Relaxed structures from a DFT study of CH2OH adsorbed on Ir(111)

They can include metastable forms and reference structures, such as a clean host or a free molecule. Learned potentials proposed many of the starting structures, and made any amorphous part.

A slab (CH3Ir96O), relaxed in rev-vdW-DF2 with the first 64 atoms held:
101
Lattice="10.9144 0 0 -5.4572 9.4522 0 0 0 27.5" pbc="T T F"
Ir 1.364 0.788 6
Ir 4.093 0.788 6
Ir 6.822 0.788 6
Ir 9.55 0.788 6
Ir 0 3.151 6
Ir 2.729 3.151 6
Ir 5.457 3.151 6
Ir 8.186 3.151 6
Ir -1.364 5.514 6
Ir 1.364 5.514 6
Ir 4.093 5.514 6
Ir 6.822 5.514 6
Ir -2.729 7.877 6
Ir 0 7.877 6
Ir 2.729 7.877 6
Ir 5.457 7.877 6
Ir 0 0 8.228
Ir 2.729 0 8.228
Ir 5.457 0 8.228
Ir 8.186 0 8.228
Ir -1.364 2.363 8.228
Ir 1.364 2.363 8.228
Ir 4.093 2.363 8.228
Ir 6.822 2.363 8.228
Ir -2.729 4.726 8.228
Ir 0 4.726 8.228
Ir 2.729 4.726 8.228
Ir 5.457 4.726 8.228
Ir -4.093 7.089 8.228
Ir -1.364 7.089 8.228
Ir 1.364 7.089 8.228
Ir 4.093 7.089 8.228
Ir 0 1.575 10.456
Ir 2.729 1.575 10.456
Ir 5.457 1.575 10.456
Ir 8.186 1.575 10.456
Ir -1.364 3.938 10.456
Ir 1.364 3.938 10.456
Ir 4.093 3.938 10.456
Ir 6.822 3.938 10.456
Ir -2.729 6.301 10.456
Ir 0 6.301 10.456
Ir 2.729 6.301 10.456
Ir 5.457 6.301 10.456
Ir -4.093 8.665 10.456
Ir -1.364 8.665 10.456
Ir 1.364 8.665 10.456
Ir 4.093 8.665 10.456
Ir 1.364 0.788 12.684
Ir 4.093 0.788 12.684
Ir 6.822 0.788 12.684
Ir 9.55 0.788 12.684
Ir 0 3.151 12.684
Ir 2.729 3.151 12.684
Ir 5.457 3.151 12.684
Ir 8.186 3.151 12.684
Ir -1.364 5.514 12.684
Ir 1.364 5.514 12.684
Ir 4.093 5.514 12.684
Ir 6.822 5.514 12.684
Ir -2.729 7.877 12.684
Ir 0 7.877 12.684
Ir 2.729 7.877 12.684
Ir 5.457 7.877 12.684
Ir 8.195 0.002 14.898
Ir -1.358 2.367 14.907
Ir 1.37 2.36 14.9
Ir 4.098 2.36 14.895
Ir 6.832 2.369 14.899
Ir -2.723 4.737 14.908
Ir -0.001 4.729 14.9
Ir 2.73 4.725 14.899
Ir 5.467 4.723 14.894
Ir -4.085 7.078 14.908
Ir -1.378 7.08 14.916
Ir 1.362 7.088 14.902
Ir 4.098 7.089 14.897
Ir -5.433 9.438 14.942
Ir -2.728 9.44 14.915
Ir 0.005 9.448 14.889
Ir 0.005 1.59 17.086
Ir 2.747 1.585 17.082
Ir 5.475 1.578 17.082
Ir 8.197 1.575 17.082
Ir -1.353 3.941 17.085
Ir 1.374 3.934 17.084
Ir 4.101 3.928 17.08
Ir 6.829 3.936 17.076
Ir 0.022 6.296 17.085
Ir 2.733 6.297 17.081
Ir 5.428 6.277 17.064
Ir -4.092 8.664 17.129
Ir -1.311 8.682 17.062
Ir 1.379 8.665 17.08
Ir 4.086 8.659 17.083
Ir -2.722 6.315 17.214
C -3.038 6.833 19.21
O -3.697 8.162 19.274
H -3.013 8.831 19.489
H 7.17 6.141 19.683
H -2.096 6.89 19.772

A slab (CH3Ir96O), relaxed in rev-vdW-DF2 with the first 64 atoms held:
101
Lattice="10.9144 0 0 -5.4572 9.4522 0 0 0 27.5" pbc="T T F"
Ir 1.364 0.788 6
Ir 4.093 0.788 6
Ir 6.822 0.788 6
Ir 9.55 0.788 6
Ir 0 3.151 6
Ir 2.729 3.151 6
Ir 5.457 3.151 6
Ir 8.186 3.151 6
Ir -1.364 5.514 6
Ir 1.364 5.514 6
Ir 4.093 5.514 6
Ir 6.822 5.514 6
Ir -2.729 7.877 6
Ir 0 7.877 6
Ir 2.729 7.877 6
Ir 5.457 7.877 6
Ir 0 0 8.228
Ir 2.729 0 8.228
Ir 5.457 0 8.228
Ir 8.186 0 8.228
Ir -1.364 2.363 8.228
Ir 1.364 2.363 8.228
Ir 4.093 2.363 8.228
Ir 6.822 2.363 8.228
Ir -2.729 4.726 8.228
Ir 0 4.726 8.228
Ir 2.729 4.726 8.228
Ir 5.457 4.726 8.228
Ir -4.093 7.089 8.228
Ir -1.364 7.089 8.228
Ir 1.364 7.089 8.228
Ir 4.093 7.089 8.228
Ir 0 1.575 10.456
Ir 2.729 1.575 10.456
Ir 5.457 1.575 10.456
Ir 8.186 1.575 10.456
Ir -1.364 3.938 10.456
Ir 1.364 3.938 10.456
Ir 4.093 3.938 10.456
Ir 6.822 3.938 10.456
Ir -2.729 6.301 10.456
Ir 0 6.301 10.456
Ir 2.729 6.301 10.456
Ir 5.457 6.301 10.456
Ir -4.093 8.665 10.456
Ir -1.364 8.665 10.456
Ir 1.364 8.665 10.456
Ir 4.093 8.665 10.456
Ir 1.364 0.788 12.684
Ir 4.093 0.788 12.684
Ir 6.822 0.788 12.684
Ir 9.55 0.788 12.684
Ir 0 3.151 12.684
Ir 2.729 3.151 12.684
Ir 5.457 3.151 12.684
Ir 8.186 3.151 12.684
Ir -1.364 5.514 12.684
Ir 1.364 5.514 12.684
Ir 4.093 5.514 12.684
Ir 6.822 5.514 12.684
Ir -2.729 7.877 12.684
Ir 0 7.877 12.684
Ir 2.729 7.877 12.684
Ir 5.457 7.877 12.684
Ir 0.011 0.003 14.901
Ir 2.737 0.011 14.913
Ir 8.193 -0.001 14.898
Ir -1.355 2.363 14.904
Ir 1.386 2.354 14.916
Ir 4.096 2.351 14.908
Ir 6.825 2.364 14.9
Ir -2.729 4.728 14.896
Ir 0.005 4.722 14.897
Ir 2.743 4.713 14.914
Ir 5.446 4.712 14.937
Ir -4.088 7.093 14.902
Ir -1.366 7.093 14.9
Ir 1.368 7.086 14.899
Ir 4.098 7.086 14.901
Ir 0 9.447 14.888
Ir 5.513 1.543 17.064
Ir 0.003 1.568 17.084
Ir 8.205 1.572 17.084
Ir -1.359 3.938 17.08
Ir 4.1 3.938 17.124
Ir 6.847 3.933 17.086
Ir 1.338 3.958 17.065
Ir -2.719 6.3 17.081
Ir 0.006 6.304 17.081
Ir 2.735 6.312 17.081
Ir 5.475 6.313 17.088
Ir -4.084 8.665 17.085
Ir -1.346 8.657 17.078
Ir 1.377 8.656 17.08
Ir 4.109 8.659 17.082
Ir 2.744 1.589 17.21
C 3.034 2.116 19.21
O 3.847 3.355 19.277
H 4.772 3.097 19.479
H 2.083 2.374 19.692
H 3.561 1.326 19.76

A slab (CH3Ir96O), relaxed in rev-vdW-DF2 with the first 64 atoms held:
101
Lattice="10.9144 0 0 -5.4572 9.4522 0 0 0 27.5" pbc="T T F"
Ir 1.364 0.788 6
Ir 4.093 0.788 6
Ir 6.822 0.788 6
Ir 9.55 0.788 6
Ir 0 3.151 6
Ir 2.729 3.151 6
Ir 5.457 3.151 6
Ir 8.186 3.151 6
Ir -1.364 5.514 6
Ir 1.364 5.514 6
Ir 4.093 5.514 6
Ir 6.822 5.514 6
Ir -2.729 7.877 6
Ir 0 7.877 6
Ir 2.729 7.877 6
Ir 5.457 7.877 6
Ir 0 0 8.228
Ir 2.729 0 8.228
Ir 5.457 0 8.228
Ir 8.186 0 8.228
Ir -1.364 2.363 8.228
Ir 1.364 2.363 8.228
Ir 4.093 2.363 8.228
Ir 6.822 2.363 8.228
Ir -2.729 4.726 8.228
Ir 0 4.726 8.228
Ir 2.729 4.726 8.228
Ir 5.457 4.726 8.228
Ir -4.093 7.089 8.228
Ir -1.364 7.089 8.228
Ir 1.364 7.089 8.228
Ir 4.093 7.089 8.228
Ir 0 1.575 10.456
Ir 2.729 1.575 10.456
Ir 5.457 1.575 10.456
Ir 8.186 1.575 10.456
Ir -1.364 3.938 10.456
Ir 1.364 3.938 10.456
Ir 4.093 3.938 10.456
Ir 6.822 3.938 10.456
Ir -2.729 6.301 10.456
Ir 0 6.301 10.456
Ir 2.729 6.301 10.456
Ir 5.457 6.301 10.456
Ir -4.093 8.665 10.456
Ir -1.364 8.665 10.456
Ir 1.364 8.665 10.456
Ir 4.093 8.665 10.456
Ir 1.364 0.788 12.684
Ir 4.093 0.788 12.684
Ir 6.822 0.788 12.684
Ir 9.55 0.788 12.684
Ir 0 3.151 12.684
Ir 2.729 3.151 12.684
Ir 5.457 3.151 12.684
Ir 8.186 3.151 12.684
Ir -1.364 5.514 12.684
Ir 1.364 5.514 12.684
Ir 4.093 5.514 12.684
Ir 6.822 5.514 12.684
Ir -2.729 7.877 12.684
Ir 0 7.877 12.684
Ir 2.729 7.877 12.684
Ir 5.457 7.877 12.684
Ir 2.728 0.002 14.896
Ir -1.359 2.36 14.9
Ir 1.369 2.367 14.902
Ir 4.092 2.367 14.9
Ir 6.825 2.36 14.899
Ir -2.721 4.726 14.899
Ir 0.011 4.729 14.901
Ir 2.737 4.737 14.912
Ir 5.457 4.721 14.889
Ir -4.09 7.09 14.899
Ir -1.356 7.089 14.904
Ir 1.386 7.08 14.916
Ir 4.095 7.077 14.908
Ir 0.005 9.448 14.897
Ir 2.742 9.44 14.914
Ir 5.446 9.438 14.937
Ir 0.018 1.587 17.088
Ir 2.739 1.574 17.081
Ir 5.463 1.578 17.081
Ir 8.192 1.586 17.081
Ir -1.349 3.933 17.082
Ir 1.373 3.939 17.085
Ir 4.111 3.931 17.079
Ir 6.834 3.93 17.08
Ir -2.71 6.298 17.084
Ir 0.002 6.294 17.083
Ir 5.513 6.27 17.064
Ir -4.068 8.659 17.086
Ir -1.359 8.665 17.08
Ir 1.338 8.684 17.065
Ir 4.1 8.664 17.123
Ir 2.743 6.315 17.211
C 3.029 6.846 19.211
O 3.854 8.075 19.279
H 4.778 7.808 19.475
H 2.077 7.113 19.685
H 3.543 6.052 19.768
